Relaxed structures from a DFT study of F at the coincidence interface of Mo(110) with N-terminated WC-type TaN(0001)

They can include metastable forms and reference structures, such as a clean host or a free molecule. Learned potentials proposed many of the starting structures, and made any amorphous part.

A slab (FMo88N56Ta42), relaxed in r2SCAN with the first 43 atoms held:
187
Lattice="0 7.7175 0 -13.6428 0 0 0 0 34.03" pbc="T T F"
Ta -7.311 0.34 13.397
Ta -13.247 1.516 13.412
Ta -2.503 2.002 13.376
Ta -5.38 2.527 13.371
Ta -8.296 3.112 13.43
Ta -0.578 4.255 13.393
Ta -3.467 4.739 13.373
Ta -6.343 5.292 13.394
Ta -12.262 6.477 13.447
Ta -1.54 6.986 13.381
Ta -4.421 7.488 13.366
Ta -10.272 0.92 13.471
Ta -11.268 3.704 13.487
Ta -9.288 5.874 13.455
N -6.949 1.996 14.668
N -7.91 4.771 14.691
N -5.987 6.945 14.685
N -8.869 7.511 14.684
N -12.034 0.483 14.808
N -1.248 0.929 14.797
N -4.09 1.382 14.767
N -9.873 2.564 14.752
N -13.005 3.226 14.801
N -2.207 3.646 14.785
N -5.044 4.138 14.751
N -0.305 5.943 14.792
N -3.147 6.373 14.777
N -10.993 5.407 14.867
Mo -2.553 1.939 16.229
Mo -5.4 2.187 16.242
Mo -0.736 4.326 16.245
Mo -3.5 4.634 16.224
Mo -1.613 6.983 16.233
Mo -4.436 7.294 16.222
Mo -13.432 1.659 16.27
Mo -9.119 4.539 16.331
Mo -6.352 4.677 16.347
Mo -12.505 6.724 16.314
Mo -10.798 1.793 16.408
Mo -8.129 2.03 16.39
Mo -9.86 7.12 16.394
Mo -7.203 7.239 16.376
Mo -11.783 4.179 16.456
N -1.129 0.95 6.517
N -4.054 1.507 6.497
N -6.981 2.057 6.526
N -12.824 3.148 6.547
N -2.103 3.709 6.506
N -5.029 4.264 6.503
N -7.955 4.81 6.542
N -0.156 5.907 6.531
N -3.078 6.467 6.499
N -6.005 7.019 6.512
N -11.851 0.388 6.557
N -9.903 2.596 6.564
N -10.877 5.35 6.565
N -8.93 7.561 6.554
Ta -2.456 2.037 7.529
Ta -5.387 2.59 7.528
Ta -3.432 4.795 7.524
Ta -6.365 5.345 7.542
Ta -1.482 6.996 7.541
Ta -4.409 7.552 7.521
Ta -7.343 0.381 7.556
Ta -10.27 0.921 7.597
Ta -13.18 1.476 7.572
Ta -8.32 3.134 7.576
Ta -11.241 3.676 7.6
Ta -0.508 4.236 7.557
Ta -9.296 5.886 7.591
Ta -12.21 6.433 7.588
N -1.174 0.915 9.124
N -4.11 1.458 9.104
N -7.051 2.009 9.132
N -2.151 3.668 9.113
N -5.091 4.213 9.109
N -8.026 4.767 9.15
N -0.197 5.879 9.139
N -3.129 6.421 9.106
N -6.072 6.968 9.118
N -11.9 0.367 9.166
N -9.968 2.568 9.173
N -12.867 3.125 9.156
N -10.934 5.325 9.175
N -8.999 7.526 9.162
Ta -7.361 0.352 10.521
Ta -13.203 1.473 10.536
Ta -2.483 2.011 10.494
Ta -5.409 2.554 10.493
Ta -8.336 3.112 10.542
Ta -0.534 4.226 10.519
Ta -3.458 4.762 10.489
Ta -6.385 5.311 10.509
Ta -1.508 6.977 10.504
Ta -4.433 7.515 10.487
Ta -10.284 0.916 10.566
Ta -11.256 3.676 10.572
Ta -9.31 5.872 10.559
Ta -12.229 6.434 10.555
N -4.101 1.441 11.929
N -2.164 3.663 11.944
N -5.073 4.196 11.937
N -3.132 6.407 11.933
N -6.044 6.954 11.939
N -11.914 0.385 12.007
N -1.191 0.92 11.956
N -7.022 2.002 11.95
N -9.959 2.572 12.016
N -12.885 3.145 11.994
N -8.001 4.765 11.974
N -10.94 5.336 12.027
N -0.218 5.893 11.973
N -8.981 7.523 11.99
Mo -0.849 0.583 18.499
Mo -6.31 0.71 18.498
Mo -3.578 0.686 18.473
Mo -1.768 3.199 18.493
Mo -7.244 3.279 18.496
Mo -4.488 3.276 18.485
Mo -13.586 5.703 18.543
Mo -8.166 5.825 18.53
Mo -2.67 5.806 18.474
Mo -5.402 5.854 18.48
Mo -11.801 0.552 18.596
Mo -9.061 0.655 18.604
Mo -12.71 3.112 18.615
Mo -9.972 3.189 18.627
Mo -10.877 5.724 18.61
Mo -2.7 1.942 20.73
Mo -5.42 1.98 20.73
Mo -3.612 4.537 20.732
Mo -4.515 7.12 20.734
Mo -1.791 7.079 20.737
Mo -13.621 1.92 20.769
Mo -10.867 1.904 20.812
Mo -8.127 1.941 20.804
Mo -11.787 4.48 20.813
Mo -9.035 4.498 20.803
Mo -6.325 4.544 20.756
Mo -0.893 4.503 20.755
Mo -12.706 7.051 20.776
Mo -9.951 7.06 20.8
Mo -7.227 7.095 20.778
Mo -11.789 0.644 23.002
Mo -9.039 0.644 23.027
Mo -6.335 0.637 23.014
Mo -3.618 0.647 22.957
Mo -0.892 0.641 22.959
Mo -12.708 3.214 22.989
Mo -9.954 3.222 23.033
Mo -7.227 3.215 23.023
Mo -4.525 3.216 22.965
Mo -1.798 3.217 22.96
Mo -13.619 5.784 22.981
Mo -10.87 5.788 23.017
Mo -8.148 5.792 23.028
Mo -5.438 5.781 22.996
Mo -2.712 5.789 22.963
Mo -13.619 1.936 25.214
Mo -10.894 1.907 25.206
Mo -5.453 1.919 25.247
Mo -2.698 1.924 25.19
Mo -11.783 4.502 25.242
Mo -9.053 4.465 25.248
Mo -6.338 4.508 25.239
Mo -3.602 4.483 25.201
Mo -0.885 4.508 25.21
Mo -12.713 7.083 25.2
Mo -4.501 7.059 25.215
Mo -1.784 7.074 25.204
Mo -8.173 1.944 25.282
Mo -9.954 7.059 25.278
Mo -7.243 7.053 25.283
Mo -11.82 0.616 27.345
Mo -6.285 0.624 27.269
Mo -0.876 0.645 27.341
Mo -9.131 0.723 27.301
Mo -3.565 0.674 27.337
Mo -12.713 3.184 27.307
Mo -4.401 3.191 27.329
Mo -5.291 5.838 27.276
Mo -2.7 5.824 27.344
Mo -10.003 3.149 27.382
Mo -1.837 3.246 27.353
Mo -13.577 5.767 27.351
Mo -11.009 5.813 27.386
F -9.831 4.729 28.743

A slab (Mo88N56Ta42), relaxed in r2SCAN with the first 43 atoms held:
186
Lattice="0 7.7175 0 -13.6428 0 0 0 0 34.03" pbc="T T F"
Ta -7.311 0.34 13.397
Ta -13.247 1.516 13.412
Ta -2.503 2.002 13.376
Ta -5.38 2.527 13.371
Ta -8.296 3.112 13.43
Ta -0.578 4.255 13.393
Ta -3.467 4.739 13.373
Ta -6.343 5.292 13.394
Ta -12.262 6.477 13.447
Ta -1.54 6.986 13.381
Ta -4.421 7.488 13.366
Ta -10.272 0.92 13.471
Ta -11.268 3.704 13.487
Ta -9.288 5.874 13.455
N -6.949 1.996 14.668
N -7.91 4.771 14.691
N -5.987 6.945 14.685
N -8.869 7.511 14.684
N -12.034 0.483 14.808
N -1.248 0.929 14.797
N -4.09 1.382 14.767
N -9.873 2.564 14.752
N -13.005 3.226 14.801
N -2.207 3.646 14.785
N -5.044 4.138 14.751
N -0.305 5.943 14.792
N -3.147 6.373 14.777
N -10.993 5.407 14.867
Mo -2.553 1.939 16.229
Mo -5.4 2.187 16.242
Mo -0.736 4.326 16.245
Mo -3.5 4.634 16.224
Mo -1.613 6.983 16.233
Mo -4.436 7.294 16.222
Mo -13.432 1.659 16.27
Mo -9.119 4.539 16.331
Mo -6.352 4.677 16.347
Mo -12.505 6.724 16.314
Mo -10.798 1.793 16.408
Mo -8.129 2.03 16.39
Mo -9.86 7.12 16.394
Mo -7.203 7.239 16.376
Mo -11.783 4.179 16.456
N -1.129 0.951 6.517
N -4.053 1.508 6.497
N -6.98 2.058 6.525
N -12.824 3.149 6.547
N -2.103 3.71 6.506
N -5.029 4.265 6.503
N -7.955 4.811 6.542
N -0.156 5.909 6.531
N -3.078 6.468 6.499
N -6.005 7.02 6.511
N -11.851 0.389 6.557
N -9.903 2.597 6.564
N -10.877 5.351 6.565
N -8.929 7.562 6.554
Ta -2.456 2.038 7.529
Ta -5.387 2.59 7.528
Ta -3.432 4.795 7.523
Ta -6.365 5.345 7.542
Ta -1.482 6.996 7.541
Ta -4.409 7.552 7.521
Ta -7.343 0.381 7.556
Ta -10.27 0.921 7.597
Ta -13.18 1.476 7.572
Ta -8.32 3.134 7.576
Ta -11.241 3.676 7.6
Ta -0.508 4.237 7.557
Ta -9.296 5.886 7.591
Ta -12.21 6.434 7.588
N -1.173 0.915 9.124
N -4.11 1.458 9.104
N -7.051 2.009 9.132
N -2.151 3.668 9.113
N -5.091 4.213 9.109
N -8.026 4.767 9.15
N -0.197 5.879 9.14
N -3.129 6.421 9.106
N -6.072 6.968 9.118
N -11.9 0.366 9.166
N -9.968 2.568 9.173
N -12.867 3.125 9.156
N -10.934 5.325 9.175
N -8.999 7.525 9.162
Ta -7.361 0.352 10.521
Ta -13.203 1.473 10.536
Ta -2.483 2.011 10.494
Ta -5.409 2.554 10.493
Ta -8.336 3.112 10.542
Ta -0.533 4.226 10.519
Ta -3.458 4.762 10.489
Ta -6.385 5.311 10.509
Ta -1.508 6.977 10.504
Ta -4.433 7.515 10.487
Ta -10.284 0.916 10.566
Ta -11.256 3.676 10.572
Ta -9.31 5.872 10.559
Ta -12.229 6.434 10.555
N -4.101 1.441 11.929
N -2.164 3.663 11.944
N -5.073 4.197 11.937
N -3.132 6.407 11.933
N -6.044 6.954 11.939
N -11.914 0.385 12.007
N -1.191 0.92 11.956
N -7.022 2.002 11.95
N -9.959 2.572 12.016
N -12.885 3.145 11.994
N -8.001 4.765 11.974
N -10.94 5.336 12.027
N -0.218 5.893 11.973
N -8.982 7.523 11.99
Mo -0.844 0.587 18.5
Mo -6.306 0.714 18.497
Mo -3.576 0.69 18.473
Mo -1.765 3.203 18.491
Mo -7.241 3.283 18.496
Mo -4.484 3.28 18.485
Mo -13.583 5.706 18.542
Mo -8.163 5.829 18.529
Mo -2.666 5.81 18.474
Mo -5.399 5.858 18.48
Mo -11.797 0.556 18.597
Mo -9.058 0.66 18.605
Mo -12.706 3.117 18.616
Mo -9.97 3.194 18.627
Mo -10.874 5.731 18.611
Mo -5.414 1.989 20.73
Mo -2.691 1.95 20.732
Mo -3.605 4.545 20.73
Mo -4.507 7.129 20.733
Mo -1.784 7.087 20.736
Mo -13.614 1.929 20.769
Mo -10.858 1.915 20.813
Mo -8.12 1.951 20.803
Mo -11.781 4.49 20.814
Mo -9.028 4.508 20.801
Mo -0.884 4.513 20.756
Mo -6.319 4.553 20.755
Mo -12.697 7.066 20.782
Mo -9.942 7.069 20.797
Mo -7.222 7.105 20.779
Mo -11.78 0.648 22.998
Mo -6.324 0.649 23.011
Mo -9.035 0.662 23.032
Mo -3.607 0.659 22.956
Mo -0.88 0.651 22.963
Mo -12.697 3.225 22.994
Mo -9.944 3.236 23.033
Mo -7.218 3.231 23.022
Mo -4.516 3.227 22.966
Mo -1.79 3.229 22.959
Mo -13.615 5.796 22.978
Mo -10.863 5.8 23.01
Mo -8.14 5.799 23.03
Mo -5.425 5.793 22.991
Mo -2.7 5.801 22.964
Mo -13.615 1.95 25.212
Mo -5.436 1.934 25.243
Mo -2.688 1.934 25.188
Mo -10.885 1.959 25.237
Mo -11.789 4.538 25.224
Mo -6.32 4.521 25.242
Mo -3.59 4.495 25.199
Mo -0.874 4.518 25.214
Mo -12.698 7.099 25.205
Mo -4.49 7.071 25.213
Mo -1.776 7.084 25.203
Mo -8.139 1.96 25.282
Mo -9.039 4.502 25.26
Mo -9.929 7.093 25.267
Mo -7.223 7.066 25.27
Mo -11.829 0.622 27.35
Mo -6.285 0.621 27.269
Mo -9.079 0.681 27.276
Mo -3.563 0.692 27.337
Mo -0.874 0.66 27.344
Mo -10.094 3.176 27.286
Mo -4.383 3.196 27.334
Mo -11.007 5.829 27.345
Mo -5.283 5.845 27.275
Mo -2.684 5.836 27.341
Mo -12.704 3.195 27.35
Mo -1.818 3.259 27.358
Mo -13.576 5.774 27.363

A slab (FMo88N56Ta42), relaxed in r2SCAN with the first 43 atoms held:
187
Lattice="0 7.7175 0 -13.6428 0 0 0 0 34.03" pbc="T T F"
Ta -7.311 0.34 13.397
Ta -13.247 1.516 13.412
Ta -2.503 2.002 13.376
Ta -5.38 2.527 13.371
Ta -8.296 3.112 13.43
Ta -0.578 4.255 13.393
Ta -3.467 4.739 13.373
Ta -6.343 5.292 13.394
Ta -12.262 6.477 13.447
Ta -1.54 6.986 13.381
Ta -4.421 7.488 13.366
Ta -10.272 0.92 13.471
Ta -11.268 3.704 13.487
Ta -9.288 5.874 13.455
N -6.949 1.996 14.668
N -7.91 4.771 14.691
N -5.987 6.945 14.685
N -8.869 7.511 14.684
N -12.034 0.483 14.808
N -1.248 0.929 14.797
N -4.09 1.382 14.767
N -9.873 2.564 14.752
N -13.005 3.226 14.801
N -2.207 3.646 14.785
N -5.044 4.138 14.751
N -0.305 5.943 14.792
N -3.147 6.373 14.777
N -10.993 5.407 14.867
Mo -2.553 1.939 16.229
Mo -5.4 2.187 16.242
Mo -0.736 4.326 16.245
Mo -3.5 4.634 16.224
Mo -1.613 6.983 16.233
Mo -4.436 7.294 16.222
Mo -13.432 1.659 16.27
Mo -9.119 4.539 16.331
Mo -6.352 4.677 16.347
Mo -12.505 6.724 16.314
Mo -10.798 1.793 16.408
Mo -8.129 2.03 16.39
Mo -9.86 7.12 16.394
Mo -7.203 7.239 16.376
Mo -11.783 4.179 16.456
N -1.127 0.948 6.517
N -4.051 1.506 6.498
N -6.978 2.057 6.526
N -12.822 3.147 6.547
N -2.101 3.707 6.507
N -5.027 4.263 6.503
N -7.953 4.81 6.543
N -0.153 5.906 6.532
N -3.076 6.465 6.5
N -6.003 7.019 6.512
N -11.849 0.388 6.557
N -9.901 2.596 6.565
N -10.875 5.349 6.566
N -8.927 7.561 6.555
Ta -2.456 2.037 7.53
Ta -5.387 2.59 7.528
Ta -3.432 4.795 7.524
Ta -6.364 5.345 7.542
Ta -1.482 6.996 7.541
Ta -4.409 7.551 7.522
Ta -7.343 0.38 7.557
Ta -10.27 0.921 7.598
Ta -13.18 1.476 7.572
Ta -8.32 3.133 7.577
Ta -11.241 3.676 7.6
Ta -0.508 4.236 7.557
Ta -9.296 5.885 7.591
Ta -12.21 6.433 7.588
N -1.174 0.915 9.124
N -4.11 1.458 9.104
N -7.051 2.009 9.132
N -2.152 3.668 9.114
N -5.092 4.213 9.109
N -8.027 4.767 9.15
N -0.198 5.879 9.14
N -3.13 6.421 9.106
N -6.072 6.968 9.118
N -11.9 0.367 9.166
N -9.969 2.568 9.173
N -12.868 3.125 9.156
N -10.935 5.325 9.175
N -9 7.526 9.162
Ta -7.361 0.352 10.521
Ta -13.203 1.473 10.536
Ta -2.483 2.011 10.494
Ta -5.41 2.554 10.493
Ta -8.336 3.112 10.542
Ta -0.534 4.226 10.519
Ta -3.459 4.762 10.489
Ta -6.386 5.311 10.509
Ta -1.508 6.977 10.504
Ta -4.434 7.515 10.487
Ta -10.284 0.916 10.566
Ta -11.257 3.676 10.572
Ta -9.311 5.872 10.559
Ta -12.229 6.434 10.555
N -4.101 1.441 11.929
N -2.164 3.663 11.944
N -5.073 4.197 11.937
N -3.132 6.407 11.933
N -6.044 6.954 11.939
N -11.914 0.385 12.007
N -1.191 0.92 11.956
N -7.023 2.002 11.95
N -9.959 2.572 12.016
N -12.886 3.145 11.994
N -8.001 4.765 11.974
N -10.94 5.336 12.027
N -0.218 5.894 11.973
N -8.981 7.523 11.99
Mo -0.852 0.58 18.504
Mo -6.31 0.707 18.5
Mo -3.582 0.687 18.473
Mo -1.77 3.196 18.49
Mo -7.242 3.278 18.497
Mo -4.489 3.277 18.486
Mo -13.59 5.7 18.539
Mo -8.167 5.821 18.528
Mo -2.671 5.802 18.477
Mo -5.404 5.854 18.478
Mo -11.803 0.548 18.593
Mo -9.065 0.655 18.607
Mo -12.71 3.108 18.618
Mo -9.972 3.189 18.627
Mo -10.88 5.725 18.609
Mo -2.705 1.945 20.738
Mo -5.423 1.975 20.743
Mo -3.611 4.539 20.724
Mo -4.511 7.116 20.733
Mo -1.794 7.081 20.733
Mo -13.619 1.917 20.768
Mo -10.865 1.907 20.821
Mo -8.127 1.937 20.796
Mo -11.792 4.482 20.806
Mo -9.037 4.492 20.789
Mo -6.329 4.541 20.764
Mo -0.893 4.501 20.756
Mo -12.708 7.055 20.779
Mo -9.949 7.056 20.802
Mo -7.222 7.099 20.778
Mo -11.794 0.633 22.998
Mo -9.038 0.647 23.034
Mo -6.326 0.639 23.009
Mo -3.625 0.637 22.97
Mo -0.896 0.635 22.97
Mo -12.716 3.204 22.986
Mo -9.96 3.21 23.013
Mo -7.246 3.215 23.024
Mo -4.532 3.208 22.983
Mo -1.804 3.207 22.961
Mo -13.624 5.778 22.968
Mo -10.876 5.777 23.003
Mo -8.139 5.795 23.033
Mo -5.44 5.785 22.989
Mo -2.717 5.78 22.968
Mo -13.624 1.918 25.215
Mo -10.891 1.94 25.228
Mo -2.717 1.923 25.218
Mo -5.425 1.953 25.226
Mo -11.802 4.5 25.211
Mo -3.601 4.516 25.175
Mo -0.89 4.491 25.208
Mo -12.722 7.069 25.217
Mo -9.988 7.08 25.241
Mo -1.792 7.06 25.184
Mo -8.136 1.907 25.256
Mo -9.026 4.499 25.27
Mo -6.305 4.476 25.265
Mo -7.235 7.082 25.29
Mo -4.533 7.083 25.251
Mo -9.204 0.57 27.289
Mo -0.938 0.653 27.346
Mo -10.108 3.22 27.341
Mo -1.809 3.234 27.298
Mo -10.944 5.742 27.349
Mo -5.356 5.686 27.29
Mo -13.636 5.777 27.342
Mo -8.192 5.783 27.275
Mo -2.693 5.798 27.332
Mo -11.811 0.592 27.354
Mo -3.508 0.601 27.368
Mo -12.679 3.172 27.361
Mo -4.499 3.254 27.372
F -4.696 1.681 28.728

A slab (Mo88N56Ta42), relaxed in r2SCAN with the first 43 atoms held:
186
Lattice="0 7.7175 0 -13.6428 0 0 0 0 34.03" pbc="T T F"
Ta -7.311 0.34 13.397
Ta -13.246 1.516 13.412
Ta -2.503 2.002 13.376
Ta -5.38 2.526 13.371
Ta -8.296 3.111 13.43
Ta -0.578 4.255 13.393
Ta -3.467 4.739 13.373
Ta -6.343 5.292 13.394
Ta -12.262 6.476 13.447
Ta -1.54 6.986 13.381
Ta -4.42 7.487 13.366
Ta -10.272 0.92 13.471
Ta -11.268 3.704 13.487
Ta -9.288 5.873 13.455
N -6.949 1.996 14.668
N -7.91 4.77 14.691
N -5.987 6.945 14.685
N -8.869 7.51 14.684
N -12.034 0.483 14.808
N -1.248 0.929 14.797
N -4.09 1.382 14.767
N -9.873 2.564 14.752
N -13.005 3.226 14.8
N -2.207 3.645 14.785
N -5.044 4.138 14.751
N -0.305 5.942 14.792
N -3.147 6.372 14.777
N -10.993 5.406 14.867
Mo -2.553 1.938 16.229
Mo -5.4 2.187 16.242
Mo -0.736 4.326 16.245
Mo -3.5 4.633 16.224
Mo -1.613 6.983 16.233
Mo -4.436 7.294 16.222
Mo -13.432 1.659 16.27
Mo -9.119 4.539 16.331
Mo -6.351 4.676 16.347
Mo -12.505 6.724 16.314
Mo -10.798 1.793 16.409
Mo -8.129 2.029 16.39
Mo -9.86 7.12 16.393
Mo -7.203 7.239 16.376
Mo -11.783 4.179 16.456
N -1.131 0.949 6.517
N -4.055 1.507 6.498
N -6.982 2.056 6.526
N -12.826 3.148 6.547
N -2.104 3.709 6.507
N -5.031 4.264 6.503
N -7.956 4.809 6.543
N -0.157 5.908 6.531
N -3.079 6.466 6.499
N -6.007 7.019 6.512
N -11.853 0.388 6.557
N -9.904 2.596 6.564
N -10.878 5.349 6.565
N -8.931 7.561 6.555
Ta -2.457 2.038 7.529
Ta -5.387 2.59 7.528
Ta -3.432 4.795 7.524
Ta -6.365 5.345 7.542
Ta -1.482 6.996 7.541
Ta -4.41 7.552 7.521
Ta -7.344 0.38 7.557
Ta -10.27 0.921 7.598
Ta -13.181 1.476 7.572
Ta -8.321 3.134 7.576
Ta -11.241 3.676 7.6
Ta -0.509 4.237 7.557
Ta -9.296 5.886 7.591
Ta -12.211 6.434 7.588
N -1.173 0.915 9.124
N -4.11 1.458 9.104
N -7.05 2.01 9.132
N -2.151 3.669 9.113
N -5.091 4.213 9.109
N -8.026 4.768 9.15
N -0.197 5.879 9.14
N -3.129 6.421 9.106
N -6.071 6.968 9.118
N -11.9 0.367 9.166
N -9.968 2.568 9.173
N -12.867 3.125 9.156
N -10.934 5.325 9.175
N -8.999 7.526 9.162
Ta -7.361 0.352 10.521
Ta -13.203 1.473 10.536
Ta -2.483 2.011 10.493
Ta -5.409 2.554 10.493
Ta -8.336 3.112 10.542
Ta -0.533 4.226 10.519
Ta -3.458 4.762 10.489
Ta -6.385 5.311 10.509
Ta -1.508 6.977 10.504
Ta -4.433 7.515 10.487
Ta -10.284 0.916 10.566
Ta -11.256 3.676 10.572
Ta -9.31 5.872 10.559
Ta -12.229 6.434 10.555
N -4.101 1.441 11.929
N -2.164 3.663 11.944
N -5.073 4.197 11.937
N -3.132 6.407 11.932
N -6.044 6.954 11.939
N -11.914 0.386 12.007
N -1.191 0.92 11.956
N -7.022 2.002 11.95
N -9.959 2.572 12.016
N -12.886 3.146 11.994
N -8.001 4.765 11.974
N -10.94 5.336 12.027
N -0.218 5.894 11.973
N -8.981 7.523 11.99
Mo -0.849 0.586 18.501
Mo -6.307 0.711 18.499
Mo -3.578 0.688 18.475
Mo -1.767 3.199 18.49
Mo -7.239 3.281 18.497
Mo -4.485 3.28 18.485
Mo -13.587 5.704 18.54
Mo -8.164 5.826 18.528
Mo -2.668 5.806 18.478
Mo -5.401 5.857 18.479
Mo -11.8 0.552 18.593
Mo -9.061 0.658 18.607
Mo -12.706 3.113 18.616
Mo -9.969 3.194 18.627
Mo -10.876 5.729 18.608
Mo -5.417 1.982 20.742
Mo -2.699 1.952 20.739
Mo -3.607 4.544 20.725
Mo -4.507 7.123 20.729
Mo -1.79 7.084 20.739
Mo -13.616 1.923 20.769
Mo -10.86 1.915 20.819
Mo -8.12 1.944 20.795
Mo -11.788 4.49 20.808
Mo -9.03 4.499 20.789
Mo -6.323 4.548 20.763
Mo -0.886 4.508 20.755
Mo -12.703 7.063 20.778
Mo -9.944 7.064 20.801
Mo -7.215 7.104 20.779
Mo -11.787 0.644 22.999
Mo -3.614 0.648 22.963
Mo -0.883 0.646 22.967
Mo -9.034 0.658 23.029
Mo -6.315 0.654 23.012
Mo -12.706 3.215 22.986
Mo -9.952 3.223 23.014
Mo -7.236 3.222 23.024
Mo -4.523 3.217 22.985
Mo -1.798 3.22 22.967
Mo -13.618 5.79 22.973
Mo -10.869 5.788 23.002
Mo -8.131 5.806 23.029
Mo -5.426 5.789 22.996
Mo -2.706 5.798 22.963
Mo -13.612 1.936 25.219
Mo -5.417 1.943 25.236
Mo -2.688 1.915 25.2
Mo -10.883 1.957 25.226
Mo -11.79 4.519 25.209
Mo -3.589 4.492 25.21
Mo -0.872 4.505 25.208
Mo -12.708 7.086 25.217
Mo -9.977 7.097 25.239
Mo -4.535 7.074 25.239
Mo -1.785 7.071 25.19
Mo -8.132 1.923 25.258
Mo -9.022 4.513 25.266
Mo -6.319 4.488 25.266
Mo -7.233 7.099 25.276
Mo -9.187 0.594 27.287
Mo -3.485 0.619 27.33
Mo -10.101 3.247 27.346
Mo -4.383 3.264 27.272
Mo -1.784 3.255 27.341
Mo -13.613 5.796 27.346
Mo -8.17 5.817 27.275
Mo -5.384 5.758 27.266
Mo -2.66 5.831 27.337
Mo -11.8 0.613 27.353
Mo -0.914 0.681 27.359
Mo -12.671 3.193 27.368
Mo -10.921 5.757 27.35

A slab (FMo89N56Ta42), relaxed in r2SCAN with the first 43 atoms held:
188
Lattice="0 7.7175 0 -13.6428 0 0 0 0 34.03" pbc="T T F"
Ta -7.311 0.34 13.397
Ta -13.247 1.516 13.412
Ta -2.503 2.002 13.376
Ta -5.38 2.527 13.371
Ta -8.296 3.112 13.43
Ta -0.578 4.255 13.393
Ta -3.467 4.739 13.373
Ta -6.343 5.292 13.394
Ta -12.262 6.477 13.447
Ta -1.54 6.986 13.381
Ta -4.421 7.488 13.366
Ta -10.272 0.92 13.471
Ta -11.268 3.704 13.487
Ta -9.288 5.874 13.455
N -6.949 1.996 14.668
N -7.91 4.771 14.691
N -5.987 6.945 14.685
N -8.869 7.511 14.684
N -12.034 0.483 14.808
N -1.248 0.929 14.797
N -4.09 1.382 14.767
N -9.873 2.564 14.752
N -13.005 3.226 14.801
N -2.207 3.646 14.785
N -5.044 4.138 14.751
N -0.305 5.943 14.792
N -3.147 6.373 14.777
N -10.993 5.407 14.867
Mo -2.553 1.939 16.229
Mo -5.4 2.187 16.242
Mo -0.736 4.326 16.245
Mo -3.5 4.634 16.224
Mo -1.613 6.983 16.233
Mo -4.436 7.294 16.222
Mo -13.432 1.659 16.27
Mo -9.119 4.539 16.331
Mo -6.352 4.677 16.347
Mo -12.505 6.724 16.314
Mo -10.798 1.793 16.408
Mo -8.129 2.03 16.39
Mo -9.86 7.12 16.394
Mo -7.203 7.239 16.376
Mo -11.783 4.179 16.456
F -11.186 3.706 3.781
Ta -11.212 3.707 5.646
N -9.924 2.564 6.439
N -12.871 3.161 6.407
N -10.894 5.407 6.423
N -1.069 0.951 6.548
N -4.038 1.498 6.53
N -2.057 3.742 6.548
N -5.07 4.262 6.532
N -0.078 5.899 6.543
N -3.043 6.459 6.522
N -6.03 7.003 6.543
N -11.878 0.447 6.577
N -7.034 2.087 6.568
N -8.067 4.77 6.555
N -8.986 7.544 6.597
Ta -2.448 2.037 7.546
Ta -5.396 2.557 7.55
Ta -3.46 4.771 7.54
Ta -6.433 5.319 7.548
Ta -1.454 6.991 7.525
Ta -4.426 7.521 7.545
Ta -7.366 0.372 7.577
Ta -13.149 1.561 7.584
Ta -8.378 3.096 7.623
Ta -0.468 4.228 7.593
Ta -9.355 5.897 7.636
Ta -12.129 6.465 7.612
Ta -10.237 0.969 7.655
N -1.202 0.909 9.131
N -4.122 1.445 9.113
N -2.177 3.66 9.126
N -5.089 4.2 9.117
N -8.012 4.767 9.143
N -0.207 5.877 9.126
N -3.15 6.413 9.108
N -6.067 6.958 9.128
N -11.894 0.387 9.168
N -7.033 2.002 9.153
N -9.867 2.505 9.194
N -12.976 3.104 9.161
N -10.906 5.446 9.189
N -8.979 7.53 9.19
Ta -11.255 3.683 10.444
Ta -7.351 0.346 10.536
Ta -13.217 1.479 10.534
Ta -2.494 2.005 10.504
Ta -5.408 2.55 10.505
Ta -0.544 4.221 10.522
Ta -3.464 4.758 10.497
Ta -6.381 5.307 10.516
Ta -1.515 6.975 10.504
Ta -4.436 7.508 10.496
Ta -10.271 0.926 10.581
Ta -8.327 3.105 10.552
Ta -9.312 5.879 10.567
Ta -12.223 6.444 10.556
N -4.103 1.438 11.937
N -2.167 3.661 11.95
N -5.074 4.196 11.942
N -3.131 6.406 11.936
N -6.04 6.949 11.945
N -11.915 0.389 12.015
N -1.194 0.918 11.958
N -7.02 2 11.96
N -9.963 2.583 12.005
N -12.881 3.148 11.977
N -7.999 4.766 11.983
N -10.944 5.329 12.01
N -0.219 5.895 11.977
N -8.98 7.525 11.999
Mo -0.846 0.586 18.5
Mo -6.305 0.713 18.495
Mo -3.575 0.688 18.474
Mo -1.766 3.199 18.496
Mo -7.24 3.283 18.494
Mo -4.483 3.28 18.48
Mo -13.589 5.704 18.544
Mo -8.164 5.828 18.525
Mo -2.664 5.805 18.477
Mo -5.399 5.855 18.477
Mo -11.802 0.551 18.596
Mo -9.061 0.661 18.605
Mo -12.706 3.114 18.62
Mo -9.973 3.196 18.626
Mo -10.877 5.729 18.612
Mo -5.415 1.983 20.74
Mo -2.687 1.955 20.735
Mo -3.6 4.542 20.729
Mo -4.499 7.122 20.733
Mo -1.785 7.087 20.745
Mo -13.616 1.924 20.777
Mo -10.867 1.919 20.818
Mo -8.127 1.942 20.788
Mo -11.796 4.488 20.81
Mo -9.034 4.501 20.796
Mo -6.316 4.548 20.76
Mo -0.88 4.511 20.762
Mo -12.7 7.064 20.787
Mo -9.952 7.064 20.802
Mo -7.215 7.101 20.769
Mo -11.791 0.644 23.009
Mo -3.603 0.648 22.955
Mo -0.879 0.648 22.986
Mo -9.043 0.658 23.004
Mo -6.319 0.657 22.98
Mo -12.7 3.218 23.009
Mo -9.964 3.225 23.009
Mo -7.219 3.244 23.009
Mo -4.506 3.22 22.973
Mo -1.797 3.223 22.983
Mo -13.617 5.793 23
Mo -10.866 5.794 23.018
Mo -8.137 5.809 23.014
Mo -5.425 5.788 22.981
Mo -2.693 5.795 22.965
Mo -13.609 1.941 25.246
Mo -8.145 1.925 25.179
Mo -5.434 1.954 25.214
Mo -2.69 1.956 25.2
Mo -11.786 4.505 25.25
Mo -3.622 4.541 25.223
Mo -0.876 4.516 25.235
Mo -9.963 7.063 25.229
Mo -7.197 7.069 25.232
Mo -4.493 7.093 25.156
Mo -1.794 7.107 25.241
Mo -10.863 1.912 25.264
Mo -9.025 4.481 25.252
Mo -6.315 4.511 25.267
Mo -12.7 7.079 25.251
Mo -3.682 0.713 27.342
Mo -9.952 3.155 27.327
Mo -1.81 3.238 27.341
Mo -4.409 3.293 27.315
Mo -8.244 5.706 27.334
Mo -2.715 5.86 27.313
Mo -11.783 0.618 27.365
Mo -8.975 0.567 27.358
Mo -0.888 0.682 27.356
Mo -12.67 3.238 27.362
Mo -10.86 5.777 27.354
Mo -0.001 5.783 27.358
Mo -6.752 1.782 27.519
Mo -5.878 7.178 27.524
